Relaxed structures from a DFT study of In on Ge's site in free-standing monolayer GeSe (puckered)

They can include metastable forms and reference structures, such as a clean host or a free molecule. Learned potentials proposed many of the starting structures, and made any amorphous part.

A slab (Ge49InSe50, charge +2, net moment 1 μB), relaxed in r2SCAN+rVV10:
100
Lattice="18.8253 0 0 0 23.1651 0 0 0 19" pbc="T T F"
Se 1.884 3.001 7.927
Ge 3.852 4.657 8.223
Ge 18.74 4.657 8.222
Se 5.694 2.879 8.424
Se 16.897 2.879 8.422
Ge 7.583 4.623 8.396
Ge 11.295 4.63 8.432
Ge 15.008 4.623 8.394
Ge 0.009 9.196 8.402
Ge 3.758 9.196 8.403
Ge 7.54 13.823 8.417
Ge 11.296 13.774 8.435
Ge 15.052 13.823 8.415
Ge 3.772 13.857 8.412
Ge 18.82 13.857 8.411
Ge 0.005 18.481 8.408
Ge 3.762 18.481 8.409
Ge 7.522 18.497 8.435
Ge 11.296 18.513 8.442
Ge 15.069 18.497 8.433
Ge 7.537 23.139 8.438
Ge 11.296 23.106 8.432
Ge 15.054 23.139 8.436
Ge 3.773 0.048 8.506
Ge 18.819 0.048 8.505
Se 1.883 7.446 8.534
Se 5.629 7.447 8.539
Se 16.962 7.447 8.537
Se 9.409 7.539 8.51
Se 13.182 7.539 8.509
Ge 7.502 9.232 8.473
Ge 15.089 9.232 8.472
Ge 11.296 9.284 8.467
Se 1.883 12.129 8.516
Se 5.651 12.11 8.543
Se 16.941 12.11 8.542
Se 1.883 16.743 8.53
Se 5.646 16.752 8.537
Se 16.946 16.752 8.535
Se 9.435 2.884 8.569
Se 13.156 2.885 8.567
Se 9.4 12.048 8.579
Se 13.191 12.048 8.578
Se 9.412 16.775 8.552
Se 13.179 16.775 8.551
Se 9.402 21.381 8.552
Se 13.19 21.381 8.551
Se 1.884 21.5 8.63
Se 5.612 21.458 8.605
Se 16.98 21.458 8.602
In 1.883 2.529 10.499
Se 0.109 4.941 10.759
Se 3.657 4.941 10.76
Se 11.296 0.529 10.898
Se 7.542 0.584 10.893
Se 15.05 0.584 10.89
Ge 5.751 2.399 10.932
Ge 16.841 2.399 10.93
Se 7.539 5.208 10.875
Se 15.053 5.208 10.873
Se 11.296 5.255 10.886
Se 7.489 9.748 10.948
Se 15.102 9.748 10.946
Se 0.013 9.797 10.859
Se 3.753 9.797 10.86
Se 0 14.427 10.884
Se 3.766 14.427 10.885
Se 7.534 14.428 10.879
Se 11.296 14.415 10.885
Se 15.058 14.428 10.877
Se 0.012 19.073 10.883
Se 3.754 19.072 10.884
Se 7.512 19.087 10.907
Se 11.296 19.094 10.913
Se 15.08 19.087 10.904
Se 3.8 0.758 10.981
Se 18.792 0.758 10.979
Ge 9.445 2.282 11.041
Ge 13.148 2.282 11.04
Ge 1.883 6.768 10.97
Ge 5.615 6.818 10.973
Ge 16.976 6.818 10.971
Ge 9.418 6.983 10.979
Ge 13.174 6.983 10.977
Se 11.296 9.765 10.955
Ge 1.883 11.542 10.972
Ge 5.623 11.525 11.006
Ge 9.389 11.49 11.049
Ge 13.203 11.49 11.048
Ge 16.968 11.525 11.004
Ge 1.883 16.161 10.991
Ge 5.65 16.161 10.995
Ge 9.418 16.158 11.006
Ge 13.174 16.158 11.005
Ge 16.941 16.161 10.994
Ge 9.404 20.819 11.022
Ge 13.188 20.819 11.02
Ge 1.883 20.803 11.073
Ge 5.629 20.805 11.061
Ge 16.963 20.806 11.059

A slab (Ge49InSe50, charge +1), relaxed in r2SCAN+rVV10:
100
Lattice="18.8253 0 0 0 23.1651 0 0 0 19" pbc="T T F"
Se 1.882 3.018 7.828
Ge 3.863 4.662 8.111
Ge 18.728 4.663 8.111
Ge 7.582 4.614 8.291
Ge 11.296 4.616 8.329
Ge 15.01 4.612 8.292
Se 5.692 2.877 8.351
Se 16.899 2.876 8.353
Ge 0.004 9.236 8.431
Ge 3.761 9.236 8.429
Ge 7.539 23.093 8.393
Ge 11.296 23.068 8.394
Ge 15.054 23.094 8.396
Ge 3.773 23.158 8.448
Se 9.433 2.876 8.482
Se 13.158 2.875 8.484
Se 1.883 7.489 8.498
Se 5.628 7.484 8.519
Se 16.962 7.484 8.523
Se 9.411 7.566 8.501
Se 13.181 7.566 8.503
Ge 7.506 9.259 8.482
Ge 11.296 9.309 8.464
Ge 15.085 9.259 8.483
Ge 0.005 18.469 8.543
Ge 3.76 18.469 8.542
Ge 11.296 18.482 8.547
Ge 18.819 23.159 8.45
Ge 11.295 13.812 8.581
Ge -0.001 13.873 8.562
Ge 3.767 13.872 8.561
Ge 7.531 13.851 8.562
Ge 15.06 13.851 8.564
Ge 7.522 18.475 8.55
Ge 15.07 18.474 8.551
Se 5.614 21.416 8.632
Se 9.404 21.351 8.592
Se 13.189 21.352 8.593
Se 16.978 21.417 8.635
Se 1.883 12.143 8.659
Se 5.647 12.133 8.673
Se 9.398 12.088 8.692
Se 13.192 12.089 8.692
Se 16.944 12.133 8.675
Se 1.883 16.741 8.708
Se 5.643 16.746 8.71
Se 16.949 16.745 8.711
Se 9.41 16.757 8.714
Se 13.182 16.756 8.715
Se 1.883 21.453 8.657
In 1.885 2.528 10.385
Se 0.108 4.945 10.648
Se 3.656 4.943 10.648
Se 7.541 0.607 10.824
Se 11.295 0.561 10.836
Se 15.052 0.608 10.828
Ge 5.745 2.412 10.85
Se 7.54 5.191 10.772
Se 11.295 5.227 10.786
Se 15.05 5.189 10.773
Se 3.797 0.77 10.902
Se 18.798 0.772 10.905
Ge 16.848 2.413 10.852
Ge 1.883 6.762 10.905
Ge 5.62 6.799 10.927
Ge 16.971 6.798 10.93
Ge 9.421 6.95 10.944
Ge 13.17 6.949 10.945
Se 0.013 9.754 10.901
Se 3.754 9.754 10.9
Ge 9.441 2.308 10.952
Ge 13.151 2.307 10.954
Se 7.493 9.719 10.966
Se 11.295 9.748 10.96
Se 15.097 9.721 10.967
Se 0.002 14.422 11.027
Se 3.765 14.422 11.026
Se 7.531 14.421 11.022
Se 11.295 14.408 11.033
Se 15.06 14.42 11.024
Se 0.011 19.113 10.991
Se 3.756 19.114 10.991
Se 7.512 19.122 10.996
Se 11.296 19.12 10.991
Se 15.079 19.122 10.996
Ge 1.883 11.49 11.095
Ge 5.624 11.48 11.114
Ge 9.39 11.458 11.138
Ge 13.2 11.459 11.139
Ge 16.967 11.48 11.115
Ge 1.883 20.846 11.118
Ge 5.633 20.846 11.103
Ge 9.408 20.849 11.073
Ge 13.184 20.849 11.074
Ge 16.959 20.845 11.105
Ge 9.414 16.148 11.171
Ge 13.177 16.147 11.172
Ge 1.883 16.153 11.17
Ge 5.647 16.151 11.169
Ge 16.945 16.151 11.171

A slab (Ge49InSe50, net moment 1 μB), relaxed in r2SCAN+rVV10:
100
Lattice="18.8253 0 0 0 23.1651 0 0 0 19" pbc="T T F"
Se 1.882 2.933 8.095
Ge 3.81 4.596 8.117
Ge 18.78 4.597 8.12
Ge 7.534 4.575 8.197
Ge 11.297 4.603 8.201
Ge 15.059 4.576 8.202
Ge 0.006 9.218 8.219
Ge 3.759 9.217 8.216
Ge 7.523 9.245 8.228
Ge 15.069 9.246 8.232
Ge 11.296 9.255 8.216
Ge 7.522 13.865 8.246
Ge 11.296 18.472 8.248
Ge 7.546 23.094 8.228
Ge 11.297 23.082 8.218
Ge 15.046 23.095 8.233
Se 5.665 2.835 8.343
Se 16.926 2.836 8.348
Se 9.426 2.868 8.35
Se 1.882 7.476 8.346
Se 5.649 7.504 8.346
Se 9.412 7.526 8.333
Se 13.18 7.527 8.336
Ge 0.004 13.872 8.256
Ge 3.761 13.871 8.253
Ge 11.296 13.862 8.254
Ge 15.069 13.865 8.25
Ge 0.006 18.517 8.29
Ge 3.76 18.517 8.288
Ge 7.525 18.491 8.263
Ge 15.067 18.492 8.268
Ge 3.78 0.006 8.358
Ge 18.811 0.006 8.361
Se 13.167 2.868 8.353
Se 16.942 7.505 8.351
Se 1.883 12.142 8.377
Se 5.639 12.137 8.374
Se 9.407 12.136 8.374
Se 13.185 12.136 8.377
Se 16.952 12.137 8.378
Se 1.883 16.785 8.417
Se 5.634 16.776 8.402
Se 9.405 16.751 8.38
Se 13.188 16.751 8.382
Se 16.957 16.776 8.405
Se 5.644 21.398 8.401
Se 9.419 21.354 8.373
Se 13.174 21.354 8.375
Se 16.948 21.398 8.406
Se 1.882 21.452 8.469
Se 0.016 5.112 10.609
Se 3.75 5.111 10.606
Se 7.539 5.196 10.649
Se 7.581 0.541 10.677
Se 11.295 0.535 10.668
Se 15.01 0.54 10.681
Se 11.295 5.214 10.651
Se 15.052 5.197 10.654
Se 0.008 9.801 10.675
Se 3.76 9.801 10.672
Se 7.522 9.807 10.689
Se 11.295 9.816 10.68
Se 15.069 9.807 10.693
Se 0.004 14.446 10.714
Se 3.763 14.445 10.712
Se 7.524 14.441 10.703
Se 11.295 14.441 10.709
Se 15.067 14.441 10.707
Se 11.295 19.048 10.705
Se -0.001 19.099 10.747
Se 3.769 19.099 10.745
Se 7.533 19.068 10.717
Se 15.058 19.069 10.722
Se 3.87 0.553 10.823
Se 18.723 0.553 10.826
Ge 5.725 2.28 10.821
Ge 9.439 2.273 10.806
Ge 13.153 2.273 10.809
Ge 16.867 2.279 10.826
In 1.884 2.418 10.751
Ge 1.883 6.85 10.788
Ge 5.638 6.881 10.79
Ge 9.413 6.936 10.786
Ge 13.177 6.936 10.788
Ge 16.953 6.882 10.794
Ge 1.884 11.531 10.826
Ge 5.636 11.532 10.825
Ge 9.407 11.538 10.828
Ge 13.183 11.538 10.83
Ge 16.956 11.532 10.829
Ge 9.408 16.168 10.836
Ge 13.182 16.168 10.839
Ge 9.422 20.785 10.834
Ge 13.169 20.785 10.836
Ge 1.884 16.175 10.864
Ge 5.645 16.172 10.853
Ge 16.947 16.172 10.856
Ge 1.884 20.828 10.905
Ge 5.662 20.818 10.858
Ge 16.931 20.817 10.862

A slab (Ge49InSe50, net moment 1 μB), relaxed in r2SCAN+rVV10:
100
Lattice="18.8253 0 0 0 23.1651 0 0 0 19" pbc="T T F"
Se 1.883 2.932 8.092
Ge 3.811 4.596 8.119
Ge 18.781 4.595 8.119
Ge 7.533 4.575 8.196
Ge 11.296 4.602 8.197
Ge 15.058 4.575 8.196
Ge 0.008 9.218 8.212
Ge 3.758 9.219 8.211
Ge 7.522 9.248 8.222
Ge 15.069 9.247 8.223
Ge 11.296 9.256 8.206
Ge 0.005 13.875 8.25
Ge 3.761 13.874 8.249
Ge 7.52 13.868 8.24
Ge 11.296 13.866 8.246
Ge 15.071 13.868 8.241
Ge 11.296 18.477 8.248
Ge 7.546 23.096 8.231
Ge 11.296 23.082 8.218
Ge 15.045 23.096 8.232
Se 5.665 2.835 8.345
Se 16.926 2.835 8.345
Se 9.425 2.867 8.349
Se 1.883 7.475 8.343
Se 5.648 7.506 8.339
Se 9.411 7.528 8.326
Se 13.181 7.528 8.327
Se 16.944 7.506 8.341
Ge 0.006 18.522 8.29
Ge 3.76 18.522 8.289
Ge 7.524 18.496 8.265
Ge 15.068 18.497 8.266
Ge 3.78 0.01 8.36
Ge 18.812 0.01 8.361
Se 13.167 2.867 8.35
Se 1.883 12.145 8.371
Se 5.638 12.14 8.369
Se 9.406 12.14 8.365
Se 13.185 12.14 8.365
Se 16.953 12.14 8.37
Se 1.883 16.789 8.416
Se 5.633 16.781 8.401
Se 9.404 16.755 8.377
Se 13.188 16.755 8.378
Se 16.959 16.781 8.403
Se 5.643 21.4 8.403
Se 9.419 21.355 8.374
Se 13.173 21.355 8.375
Se 16.948 21.4 8.404
Se 1.883 21.456 8.471
Se 0.016 5.111 10.608
Se 3.75 5.112 10.608
Se 7.539 5.201 10.647
Se 11.296 5.215 10.646
Se 15.052 5.2 10.648
Se 7.582 0.541 10.68
Se 11.296 0.536 10.668
Se 15.009 0.54 10.68
In 1.884 2.425 10.749
Se 0.007 9.803 10.668
Se 3.759 9.803 10.667
Se 7.523 9.809 10.683
Se 11.296 9.818 10.67
Se 15.069 9.809 10.684
Se 0.004 14.446 10.709
Se 3.763 14.446 10.708
Se 7.524 14.442 10.697
Se 11.295 14.441 10.701
Se 15.067 14.442 10.698
Se 11.295 19.048 10.705
Se -0.001 19.102 10.747
Se 3.768 19.102 10.747
Se 7.533 19.07 10.719
Se 15.058 19.07 10.721
Se 3.869 0.557 10.825
Se 18.723 0.557 10.826
Ge 5.727 2.281 10.823
Ge 9.439 2.274 10.806
Ge 13.153 2.273 10.807
Ge 16.865 2.281 10.823
Ge 1.883 6.849 10.786
Ge 5.639 6.886 10.783
Ge 9.414 6.939 10.78
Ge 13.177 6.938 10.78
Ge 16.953 6.884 10.785
Ge 1.883 11.532 10.82
Ge 5.636 11.534 10.819
Ge 9.408 11.541 10.818
Ge 13.183 11.541 10.818
Ge 16.956 11.534 10.82
Ge 9.408 16.169 10.832
Ge 13.183 16.169 10.833
Ge 9.422 20.786 10.836
Ge 13.169 20.786 10.836
Ge 1.883 16.175 10.863
Ge 5.644 16.173 10.852
Ge 16.947 16.173 10.853
Ge 1.883 20.831 10.908
Ge 5.661 20.821 10.86
Ge 16.931 20.82 10.862

A slab (Ge49InSe50, charge +1), relaxed in HSE06:
100
Lattice="18.9911 0 0 0 23.0254 0 0 0 19" pbc="T T F"
Se 1.9 3.026 7.811
Ge 3.902 4.669 8.105
Ge 18.893 4.667 8.115
Se 5.744 2.879 8.346
Ge 7.654 4.613 8.309
Ge 15.14 4.612 8.317
Se 17.047 2.877 8.353
Ge 11.398 4.614 8.36
Ge 3.8 9.211 8.426
Ge 18.989 9.21 8.43
Ge 11.393 22.946 8.435
Ge 7.601 22.973 8.427
Ge 15.185 22.969 8.427
Se 9.519 2.871 8.494
Se 13.274 2.87 8.498
Se 17.11 7.447 8.514
Se 1.899 7.467 8.466
Se 5.683 7.453 8.5
Se 9.498 7.529 8.501
Se 13.298 7.528 8.506
Ge 7.583 9.229 8.496
Ge 15.212 9.225 8.504
Ge 11.398 9.275 8.495
Ge 3.809 23.02 8.454
Ge 18.975 23.014 8.451
Se 1.899 12.074 8.64
Ge 11.396 13.738 8.609
Ge 3.803 13.804 8.568
Ge 7.602 13.78 8.583
Ge 15.188 13.78 8.586
Ge 18.986 13.804 8.57
Ge 0 18.358 8.555
Ge 3.796 18.359 8.555
Ge 7.592 18.373 8.581
Ge 11.394 18.387 8.586
Ge 15.195 18.371 8.582
Se 9.483 21.229 8.623
Se 13.302 21.227 8.622
Se 9.484 12.01 8.699
Se 13.307 12.009 8.701
Se 5.701 12.062 8.664
Se 17.089 12.062 8.669
Se 1.899 16.63 8.703
Se 5.698 16.637 8.713
Se 17.09 16.636 8.715
Se 9.495 16.654 8.732
Se 13.292 16.653 8.734
Se 1.898 21.313 8.655
Se 5.666 21.285 8.657
Se 17.119 21.279 8.653
In 1.889 2.508 10.344
Se 0.13 4.927 10.646
Se 3.69 4.946 10.635
Ge 5.78 2.445 10.845
Se 7.605 5.173 10.788
Se 11.396 5.209 10.818
Se 15.189 5.17 10.798
Se 7.592 0.631 10.853
Se 11.393 0.573 10.874
Se 15.193 0.623 10.854
Se 3.815 0.794 10.903
Se 18.967 0.78 10.901
Ge 17.006 2.434 10.85
Ge 1.904 6.763 10.876
Ge 5.674 6.792 10.912
Ge 17.12 6.785 10.924
Ge 9.505 6.936 10.945
Se 0.015 9.701 10.904
Se 3.786 9.7 10.899
Ge 9.518 2.324 10.964
Ge 13.271 2.32 10.967
Ge 13.288 6.935 10.95
Se 7.557 9.659 10.983
Se 11.396 9.683 10.993
Se 15.235 9.659 10.99
Se 0.002 14.326 11.039
Se 3.797 14.326 11.037
Se 7.596 14.326 11.046
Se 15.192 14.326 11.049
Se 0.01 18.984 11.005
Se 3.787 18.984 11.006
Se 7.577 19 11.029
Se 11.393 19.008 11.032
Se 15.209 18.998 11.03
Ge 1.901 11.44 11.078
Ge 5.672 11.426 11.106
Ge 9.472 11.398 11.146
Ge 13.318 11.398 11.149
Ge 17.12 11.427 11.111
Se 11.394 14.312 11.063
Ge 1.898 20.717 11.117
Ge 5.68 20.718 11.124
Ge 9.487 20.736 11.101
Ge 13.299 20.734 11.1
Ge 17.106 20.716 11.122
Ge 1.9 16.059 11.166
Ge 5.695 16.057 11.173
Ge 9.496 16.053 11.187
Ge 13.292 16.054 11.189
Ge 17.095 16.057 11.175

A slab (Ge49InSe50, net moment 1 μB), relaxed in HSE06:
100
Lattice="18.9911 0 0 0 23.0254 0 0 0 19" pbc="T T F"
Se 1.899 2.911 8.101
Ge 3.841 4.577 8.137
Ge 18.948 4.577 8.136
Ge 7.598 4.553 8.211
Ge 11.395 4.58 8.209
Ge 15.191 4.553 8.209
Ge 0.005 9.172 8.228
Ge 3.794 9.172 8.229
Ge 7.59 9.198 8.241
Ge 11.395 9.206 8.227
Ge 15.2 9.198 8.239
Ge 11.395 22.945 8.227
Ge 7.612 22.958 8.242
Ge 15.178 22.958 8.239
Se 5.713 2.81 8.343
Se 9.507 2.843 8.342
Se 13.283 2.842 8.341
Se 17.076 2.81 8.341
Se 1.899 7.43 8.336
Se 5.698 7.455 8.34
Se 9.493 7.474 8.325
Se 13.296 7.475 8.324
Se 17.091 7.455 8.338
Ge 0.004 13.793 8.27
Ge 3.795 13.793 8.271
Ge 7.589 13.787 8.264
Ge 11.395 13.785 8.269
Ge 15.201 13.787 8.262
Ge 0.005 18.405 8.3
Ge 3.794 18.406 8.302
Ge 7.591 18.382 8.28
Ge 11.395 18.364 8.263
Ge 15.198 18.382 8.278
Ge 3.82 0 8.367
Ge 18.97 0 8.365
Se 1.899 12.061 8.373
Se 5.689 12.057 8.372
Se 9.49 12.055 8.37
Se 13.3 12.055 8.369
Se 17.1 12.057 8.37
Se 9.488 16.639 8.377
Se 13.302 16.639 8.376
Se 1.9 16.671 8.413
Se 5.684 16.664 8.4
Se 17.106 16.664 8.399
Se 9.502 21.215 8.367
Se 13.288 21.214 8.366
Se 5.698 21.253 8.395
Se 17.093 21.252 8.393
Se 1.899 21.309 8.461
Se 0.016 5.084 10.62
Se 3.784 5.086 10.621
Se 7.648 0.529 10.691
Se 11.395 0.524 10.677
Se 15.141 0.527 10.689
In 1.898 2.361 10.744
Se 7.605 5.159 10.663
Se 11.395 5.175 10.66
Se 15.185 5.159 10.66
Se 0.006 9.735 10.686
Se 3.793 9.735 10.687
Se 7.589 9.74 10.703
Se 11.395 9.747 10.692
Se 15.201 9.739 10.702
Se 0.003 14.348 10.729
Se 3.795 14.349 10.731
Se 7.59 14.345 10.722
Se 11.395 14.344 10.725
Se 15.199 14.344 10.72
Se 7.601 18.943 10.735
Se 11.395 18.924 10.72
Se 15.188 18.943 10.733
Se 3.914 0.526 10.838
Se 18.875 0.525 10.836
Ge 5.775 2.272 10.819
Ge 9.522 2.265 10.799
Ge 13.269 2.264 10.798
Ge 17.015 2.27 10.817
Ge 1.899 6.823 10.78
Ge 5.691 6.851 10.786
Ge 9.497 6.901 10.778
Ge 13.294 6.901 10.776
Ge 17.099 6.85 10.783
Ge 1.899 11.466 10.822
Ge 5.686 11.468 10.823
Ge 9.491 11.473 10.823
Ge 13.299 11.473 10.822
Ge 17.103 11.468 10.821
Ge 9.492 16.075 10.834
Ge 13.298 16.075 10.833
Se 3.802 18.973 10.76
Se 18.988 18.973 10.758
Ge 9.505 20.663 10.83
Ge 13.285 20.663 10.828
Ge 1.899 16.08 10.862
Ge 5.694 16.078 10.853
Ge 17.095 16.077 10.851
Ge 1.899 20.702 10.899
Ge 5.711 20.695 10.854
Ge 17.078 20.694 10.851

A slab (Ge49InSe50, charge -1), relaxed in r2SCAN+rVV10:
100
Lattice="18.8253 0 0 0 23.1651 0 0 0 19" pbc="T T F"
Ge 0.011 13.873 7.825
Ge 3.756 13.873 7.825
Ge 7.514 13.871 7.806
Ge 11.296 13.878 7.797
Ge 15.077 13.87 7.804
Ge 11.296 18.449 7.782
Ge 7.531 18.504 7.825
Ge 15.061 18.502 7.822
Ge 11.296 4.598 7.93
Ge 0.009 9.211 7.884
Ge 3.758 9.212 7.885
Ge 7.526 9.226 7.871
Ge 11.295 9.208 7.858
Ge 15.066 9.224 7.87
Se 9.405 12.152 7.935
Se 13.187 12.15 7.934
Se 9.403 16.73 7.891
Se 13.189 16.731 7.89
Se 5.625 16.802 7.95
Se 16.966 16.8 7.947
Ge 0.003 18.569 7.893
Ge 3.764 18.57 7.894
Ge 7.547 23.101 7.901
Ge 11.296 23.105 7.88
Ge 15.045 23.102 7.9
Ge 0.052 4.517 7.972
Ge 3.718 4.517 7.972
Ge 7.473 4.552 7.964
Ge 15.117 4.553 7.964
Se 1.883 7.485 8.05
Se 5.651 7.51 8.045
Se 9.405 7.496 8.039
Se 13.185 7.496 8.038
Se 16.941 7.508 8.046
Se 1.884 12.14 7.975
Se 5.631 12.14 7.96
Se 16.961 12.141 7.958
Se 1.884 16.832 7.984
Se 5.672 21.385 8.002
Se 9.433 21.369 7.987
Se 13.159 21.37 7.987
Se 16.92 21.385 7.999
Ge 3.775 0.016 8.078
Ge 18.816 0.017 8.074
Se 9.409 2.877 8.07
Se 13.182 2.877 8.071
Se 1.882 21.439 8.091
Se 5.63 2.812 8.164
Se 16.962 2.814 8.164
Se 1.885 2.86 8.286
Se 11.296 14.459 10.245
Se 11.297 18.984 10.243
Se 11.296 0.514 10.34
Se 0.001 9.852 10.328
Se 3.765 9.852 10.329
Se 7.536 9.872 10.31
Se 11.296 9.869 10.291
Se 15.056 9.871 10.309
Se 0.005 14.48 10.272
Se 3.761 14.48 10.272
Se 7.52 14.466 10.253
Se 15.071 14.464 10.25
Ge 13.182 16.191 10.35
Se 7.554 19.024 10.276
Se 15.038 19.023 10.274
Se 7.604 0.474 10.367
Se 14.989 0.476 10.366
Se 3.789 5.249 10.415
Se 7.529 5.208 10.399
Se 11.296 5.204 10.377
Se 15.062 5.208 10.399
Se 18.803 5.246 10.414
Ge 1.883 11.577 10.435
Ge 5.645 11.586 10.421
Ge 9.417 11.6 10.396
Ge 13.176 11.599 10.395
Ge 16.947 11.586 10.419
Ge 1.883 16.212 10.419
Ge 5.647 16.206 10.395
Ge 9.41 16.192 10.351
Ge 16.944 16.205 10.393
Se 3.781 19.107 10.353
Se 18.809 19.104 10.351
Ge 9.434 20.724 10.428
Ge 13.159 20.723 10.428
Se 3.881 0.367 10.53
Se 18.709 0.368 10.526
Ge 9.426 2.233 10.509
Ge 13.165 2.234 10.51
Ge 1.883 6.942 10.524
Ge 9.409 6.925 10.501
Ge 13.183 6.926 10.499
Ge 5.659 6.957 10.514
Ge 16.933 6.955 10.514
Ge 1.882 20.839 10.516
Ge 5.679 20.827 10.454
Ge 16.912 20.825 10.452
Ge 5.665 2.124 10.612
Ge 16.927 2.127 10.61
In 1.879 2.404 11.218

A slab (Ge49InSe50, charge -1), relaxed in HSE06:
100
Lattice="18.9911 0 0 0 23.0254 0 0 0 19" pbc="T T F"
Ge 11.394 9.154 7.84
Ge 0.01 13.793 7.822
Ge 3.789 13.793 7.822
Ge 7.582 13.792 7.804
Ge 11.395 13.801 7.798
Ge 15.208 13.791 7.804
Ge 11.395 18.326 7.781
Ge 7.596 18.385 7.824
Ge 15.194 18.384 7.823
Ge 7.536 4.509 7.948
Ge 15.252 4.51 7.947
Ge 11.394 4.559 7.913
Ge 0.006 9.16 7.862
Ge 3.793 9.161 7.862
Ge 7.593 9.172 7.85
Ge 15.197 9.171 7.85
Se 1.899 12.057 7.945
Se 5.681 12.058 7.929
Se 9.487 12.069 7.907
Se 13.302 12.069 7.907
Se 17.109 12.058 7.929
Se 9.486 16.607 7.869
Se 13.304 16.607 7.87
Se 5.673 16.684 7.928
Se 17.116 16.683 7.928
Ge 0.002 18.456 7.891
Ge 3.797 18.457 7.892
Ge 7.615 22.944 7.886
Ge 11.395 22.947 7.864
Ge 15.174 22.944 7.886
Se 9.49 2.835 8.041
Se 13.299 2.835 8.041
Ge 0.052 4.475 7.958
Ge 3.747 4.474 7.958
Se 1.899 7.433 8.006
Se 9.49 7.438 7.998
Se 13.299 7.438 7.998
Se 5.702 7.455 8.005
Se 17.087 7.454 8.005
Se 1.899 16.717 7.962
Se 5.725 21.227 7.968
Se 9.517 21.209 7.954
Se 13.272 21.209 7.954
Se 17.065 21.228 7.969
Ge 3.813 0.002 8.074
Ge 18.976 0.004 8.074
Se 5.677 2.763 8.142
Se 17.112 2.765 8.141
Se 1.899 21.288 8.061
Se 1.899 2.817 8.258
Se 11.395 14.355 10.248
Se 11.395 18.843 10.245
Se 11.394 0.484 10.324
Se 0 9.779 10.308
Se 3.798 9.778 10.308
Se 7.603 9.798 10.291
Se 11.395 9.797 10.274
Se 15.187 9.798 10.291
Se 0.006 14.376 10.271
Se 3.793 14.377 10.271
Se 7.584 14.362 10.253
Se 15.205 14.361 10.253
Ge 9.492 16.091 10.331
Ge 13.298 16.091 10.331
Se 7.623 18.885 10.276
Se 15.167 18.885 10.275
Se 18.975 18.972 10.35
Se 7.677 0.437 10.354
Se 15.112 0.437 10.353
Se 3.82 5.211 10.394
Se 7.594 5.166 10.379
Se 11.394 5.158 10.357
Se 15.194 5.166 10.379
Se 18.97 5.21 10.394
Ge 1.899 11.504 10.404
Ge 5.695 11.513 10.389
Ge 9.499 11.529 10.366
Ge 13.291 11.529 10.366
Ge 17.095 11.513 10.388
Ge 1.899 16.113 10.399
Ge 5.696 16.105 10.375
Ge 17.093 16.105 10.374
Se 3.814 18.973 10.351
Ge 9.516 20.588 10.398
Ge 13.275 20.588 10.398
Ge 5.725 20.701 10.425
Ge 17.065 20.7 10.425
Se 3.936 0.313 10.53
Se 18.853 0.316 10.529
Ge 9.51 2.206 10.479
Ge 13.279 2.206 10.479
Ge 1.9 6.909 10.479
Ge 5.708 6.918 10.473
Ge 9.491 6.883 10.459
Ge 13.298 6.883 10.458
Ge 17.082 6.917 10.473
Ge 1.899 20.71 10.489
Ge 5.724 2.085 10.589
Ge 17.065 2.086 10.587
In 1.901 2.369 11.219

A slab (Ge49InSe50, charge -2, net moment 1 μB), relaxed in r2SCAN+rVV10:
100
Lattice="18.8253 0 0 0 23.1651 0 0 0 19" pbc="T T F"
Ge 7.53 9.223 7.848
Ge 11.295 9.207 7.833
Ge 15.06 9.223 7.847
Ge 0.006 13.865 7.807
Ge 3.759 13.865 7.807
Ge 7.521 13.861 7.782
Ge 11.295 13.865 7.768
Ge 15.069 13.86 7.781
Ge 11.295 18.439 7.766
Ge 7.538 18.493 7.815
Ge 15.051 18.491 7.813
Ge 11.296 4.6 7.926
Ge 0.005 9.21 7.868
Ge 3.76 9.21 7.868
Se 9.406 12.149 7.95
Se 13.183 12.148 7.949
Se 9.405 16.731 7.918
Se 13.184 16.73 7.918
Ge 3.766 18.559 7.887
Ge 18.823 18.558 7.886
Ge 7.553 23.098 7.899
Ge 11.295 23.1 7.876
Ge 15.036 23.097 7.899
Ge 0.044 4.521 7.977
Ge 3.72 4.521 7.977
Ge 7.482 4.556 7.96
Ge 15.108 4.556 7.962
Se 9.407 7.501 8.048
Se 13.182 7.501 8.049
Se 1.882 12.141 7.982
Se 5.634 12.141 7.968
Se 16.956 12.141 7.968
Se 1.882 16.829 7.996
Se 5.629 16.801 7.966
Se 16.96 16.8 7.966
Se 5.673 21.391 8.026
Se 9.434 21.372 8.015
Se 13.155 21.372 8.014
Se 16.915 21.388 8.025
Ge 3.779 0.019 8.086
Ge 18.807 0.015 8.08
Se 9.412 2.883 8.097
Se 13.179 2.883 8.098
Se 1.883 7.489 8.063
Se 5.652 7.512 8.056
Se 16.938 7.512 8.057
Se 1.882 21.448 8.117
Se 5.634 2.822 8.182
Se 16.956 2.823 8.186
Se 1.883 2.867 8.308
Se 7.522 14.46 10.242
Se 11.295 14.452 10.232
Se 15.067 14.458 10.24
Se 11.296 18.984 10.243
Se 11.295 0.517 10.347
Se -0.001 9.859 10.315
Se 3.766 9.859 10.315
Se 7.537 9.874 10.295
Se 11.295 9.872 10.278
Se 15.053 9.874 10.294
Se 0.002 14.475 10.262
Se 3.762 14.475 10.262
Se 7.555 19.022 10.275
Se 15.034 19.021 10.275
Se 18.807 19.098 10.35
Se 7.604 0.481 10.37
Se 14.985 0.481 10.37
Se 7.533 5.221 10.399
Se 11.295 5.219 10.378
Se 15.057 5.222 10.401
Se 3.788 5.252 10.418
Se 18.802 5.251 10.418
Ge 1.882 11.577 10.449
Ge 5.649 11.584 10.438
Ge 9.419 11.595 10.425
Ge 13.171 11.595 10.424
Ge 16.94 11.583 10.438
Ge 1.882 16.197 10.437
Ge 5.653 16.19 10.418
Ge 9.414 16.173 10.39
Ge 13.176 16.172 10.391
Ge 16.936 16.188 10.419
Se 3.781 19.1 10.35
Se 3.881 0.388 10.537
Se 18.708 0.385 10.53
Ge 9.429 2.231 10.542
Ge 13.161 2.23 10.543
Ge 1.882 6.948 10.539
Ge 9.412 6.937 10.521
Ge 13.178 6.938 10.521
Ge 5.661 6.961 10.53
Ge 16.929 6.961 10.531
Ge 9.438 20.712 10.464
Ge 13.153 20.712 10.464
Ge 1.881 20.824 10.539
Ge 5.685 20.811 10.478
Ge 16.903 20.809 10.478
Ge 5.674 2.131 10.632
Ge 16.917 2.13 10.635
In 1.877 2.415 11.234
